Relaxed surfaces of Sc2Al (P63/mmc)

Miller indices refer to the conventional cell with roughly a = 4.9 Å, c = 6.2 Å. A slab's termination, or an adsorbate's site, needn't be the most stable one. Unless it was free, the lattice is the bulk crystal's, which may come from another functional.

A (11-20) slab (10 Al and 20 Sc atoms, net moment 7.4 μB), relaxed in r2SCAN:
30
Lattice="6.1668 0 0 0 8.4709 0 0 0 24.6814" pbc="T T F"
Sc 4.625 2.946 7.266
Sc 1.542 5.525 7.266
Al 1.542 2.661 7.535
Al 4.625 5.809 7.535
Sc 0 0 7.623
Sc 3.083 0 7.623
Al 4.625 1.485 9.814
Sc 0 4.235 9.807
Sc 3.083 4.235 9.807
Al 1.542 6.986 9.814
Sc 1.542 1.349 9.995
Sc 4.625 7.122 9.995
Sc 0 0 12.341
Sc 3.083 0 12.341
Sc 4.625 2.794 12.341
Al 1.542 2.88 12.341
Al 4.625 5.591 12.341
Sc 1.542 5.677 12.341
Sc 1.542 1.349 14.687
Sc 4.625 7.122 14.687
Al 4.625 1.485 14.867
Sc 0 4.235 14.874
Sc 3.083 4.235 14.874
Al 1.542 6.986 14.867
Sc 0 0 17.058
Sc 3.083 0 17.058
Al 1.542 2.661 17.147
Al 4.625 5.809 17.147
Sc 4.625 2.946 17.415
Sc 1.542 5.525 17.415

A (10-12) slab (10 Al and 20 Sc atoms, net moment 8.4 μB), relaxed in r2SCAN:
30
Lattice="4.8907 0 0 0 10.4779 0 0 0 25.7021" pbc="T T F"
Sc 0 6.988 7.494
Al 2.445 1.646 7.602
Sc 0 3.513 7.843
Sc 2.445 8.828 7.984
Sc 0 0.463 8.254
Al 2.445 5.682 8.282
Al 0 8.662 9.948
Sc 2.445 3.381 9.968
Sc 0 5.453 10.249
Sc 2.445 0.177 10.362
Al 0 2.231 10.759
Sc 2.445 7.492 10.806
Al 2.445 5.2 12.436
Sc 0 -0.001 12.473
Sc 2.445 2.02 12.851
Sc 0 7.259 12.851
Sc 0 4.041 13.229
Al 2.445 9.318 13.267
Al 0 1.809 14.943
Sc 2.445 7.026 14.896
Sc 2.445 3.863 15.34
Sc 0 9.065 15.453
Sc 2.445 0.659 15.734
Al 0 5.855 15.754
Sc 0 3.578 17.448
Al 2.445 8.836 17.42
Sc 2.445 5.689 17.718
Sc 0 0.528 17.859
Al 2.445 2.394 18.1
Sc 0 7.53 18.208

A (0001) slab (4 Al and 8 Sc atoms, net moment 3.6 μB), relaxed in r2SCAN with the first 6 atoms held:
12
Lattice="4.8907 0 0 -2.4453 4.2355 0 0 0 25.6919" pbc="T T F"
Sc 0 0 10.533
Sc 2.445 1.412 12.075
Al 0 2.824 12.075
Sc 0 0 13.617
Al 2.445 1.412 15.158
Sc 0 2.824 15.158
Sc 0 0 7.544
Al 2.445 1.412 8.888
Sc 0 2.824 9.146
Sc 0 0 16.799
Al 0 2.824 18.03
Sc 2.445 1.412 18.241

A (11-24) slab (16 Al and 32 Sc atoms, net moment 3 μB), relaxed in r2SCAN:
48
Lattice="8.4709 0 0 0 11.5631 0 0 0 24.029" pbc="T T F"
Al 7.325 0.291 7.646
Sc 8.167 3.165 7.559
Al 1.146 6.072 7.646
Sc 0.304 8.947 7.559
Sc 1.652 0.708 7.799
Sc 6.819 6.489 7.799
Sc 2.763 3.878 8.51
Sc 5.708 9.659 8.51
Sc 4.655 1.09 8.613
Sc 3.816 6.871 8.613
Al 5.629 4.079 8.813
Al 2.842 9.861 8.813
Sc 0.02 4.897 10.081
Sc 8.451 10.679 10.081
Al 1.336 2.144 10.262
Sc 7.044 2.074 10.273
Sc 1.427 7.856 10.273
Al 7.135 7.926 10.262
Sc 5.579 5.765 11.226
Sc 2.891 11.546 11.226
Sc 4.109 2.874 11.264
Al 2.772 5.594 11.258
Sc 4.362 8.656 11.264
Al 5.699 11.376 11.258
Sc 0.126 0.786 12.765
Sc 1.344 3.678 12.803
Al 7.007 3.848 12.771
Sc 8.345 6.568 12.765
Sc 7.127 9.459 12.803
Al 1.464 9.63 12.771
Al 2.899 1.517 13.767
Sc 5.662 1.586 13.756
Al 5.572 7.298 13.767
Sc 2.809 7.368 13.756
Sc 4.255 4.545 13.948
Sc 4.216 10.327 13.948
Al 1.394 5.363 15.216
Al 7.077 11.145 15.216
Sc 8.051 2.571 15.416
Sc 0.42 8.353 15.416
Sc 6.998 5.565 15.519
Sc 1.473 11.346 15.519
Sc 2.583 2.953 16.23
Sc 5.888 8.735 16.23
Al 5.381 3.37 16.383
Al 3.09 9.152 16.383
Sc 4.54 0.496 16.47
Sc 3.931 6.277 16.47

A (21-30) slab (14 Al and 28 Sc atoms, net moment 7 μB), relaxed in r2SCAN:
42
Lattice="6.1668 0 0 0 12.9395 0 0 0 25.5724" pbc="T T F"
Sc 4.625 12.123 7.475
Al 1.542 11.968 7.62
Sc 0.005 9.335 8.154
Sc 3.079 9.335 8.154
Sc 1.542 6.372 8.314
Al 4.625 6.66 8.499
Sc 4.625 3.759 8.765
Al 1.542 3.611 9.15
Sc 0.01 0.947 9.627
Sc 3.073 0.947 9.627
Sc 1.542 11.089 10.227
Al 4.625 11.151 10.157
Al 1.542 8.258 10.573
Sc 4.625 8.378 10.7
Sc -0.001 5.53 11.012
Sc 3.084 5.53 11.012
Al 4.625 2.804 11.567
Sc 1.542 2.782 11.826
Al 1.542 0.033 12.29
Sc 4.625 0.063 12.314
Sc 0 10.167 12.786
Sc 3.083 10.167 12.786
Sc 1.542 7.331 13.258
Al 4.625 7.361 13.283
Sc 4.625 4.612 13.747
Al 1.542 4.59 14.006
Sc 0.001 1.864 14.561
Sc 3.083 1.864 14.561
Sc 1.542 11.956 14.873
Al 4.625 12.076 14.999
Sc 4.625 9.244 15.345
Al 1.542 9.182 15.415
Sc 3.094 6.447 15.946
Sc 6.157 6.447 15.946
Al 4.625 3.783 16.422
Sc 1.542 3.635 16.807
Al 1.542 0.734 17.074
Sc 4.625 1.022 17.259
Sc 3.088 10.998 17.418
Sc 6.162 10.998 17.418
Al 4.625 8.365 17.952
Sc 1.542 8.21 18.097

A (10-13) slab (24 Al and 48 Sc atoms, net moment 14.5 μB), relaxed in r2SCAN:
72
Lattice="9.7814 0 0 2.4453 14.1238 0 0 0 25.9958" pbc="T T F"
Sc 9.774 1.095 7.738
Al 4.883 4.905 7.677
Al 9.774 4.287 7.78
Sc 2.629 3.287 8.258
Sc 7.141 3.288 8.254
Sc 2.259 6.355 8.298
Sc 7.488 6.374 8.306
Sc 2.433 9.791 8.547
Sc 7.363 10.012 8.619
Al 9.757 8.431 9.138
Al 4.922 8.518 9.172
Sc 9.914 11.689 9.319
Sc 4.777 11.618 9.365
Al 2.346 0.754 9.573
Al 7.44 0.753 9.577
Sc 7.336 13.574 9.783
Sc 9.776 2.624 10.207
Sc 4.895 2.555 10.291
Sc 4.885 5.885 10.293
Sc 9.769 5.838 10.426
Sc 2.453 13.581 10.377
Al 2.465 4.603 10.959
Al 7.301 4.59 10.965
Sc 2.427 7.872 11.04
Sc 7.342 7.876 10.993
Al 2.443 10.957 11.276
Al 7.322 11.149 11.291
Sc 9.744 9.82 11.875
Sc 4.919 9.842 11.998
Sc 9.639 13.041 12.056
Sc 5.04 13.086 12.078
Sc 2.414 2.149 12.321
Sc 7.372 2.121 12.332
Al 4.889 0.817 12.819
Sc 4.901 4.012 12.93
Al 9.794 0.846 12.991
Al 4.878 7.231 13.005
Sc 9.771 4.066 13.066
Al 9.783 7.26 13.177
Sc 2.477 5.928 13.674
Sc 7.3 5.957 13.664
Sc 2.296 9.115 13.918
Sc 7.478 9.16 13.94
Sc 2.417 12.359 13.998
Sc 7.373 12.381 14.121
Al 9.795 11.052 14.705
Al 4.893 11.244 14.719
Sc 2.463 0.205 14.956
Sc 7.33 0.202 15.003
Al 2.425 3.474 15.037
Al 7.371 3.487 15.031
Sc 4.904 2.24 15.57
Sc 4.883 8.621 15.619
Sc 9.787 2.193 15.703
Sc 9.777 5.522 15.705
Sc 4.896 5.454 15.789
Sc 9.781 8.628 16.213
Al 2.544 7.323 16.422
Al 7.232 7.325 16.418
Sc 2.559 10.584 16.631
Sc 7.203 10.512 16.676
Al 2.414 13.684 16.824
Al 7.361 13.771 16.858
Sc 9.754 12.189 17.377
Sc 4.903 12.41 17.448
Sc 2.632 1.723 17.698
Sc 7.184 1.703 17.69
Sc 2.262 4.79 17.737
Sc 7.531 4.79 17.742
Al 4.898 3.791 18.216
Al 9.789 3.172 18.319
Sc 4.898 6.983 18.258
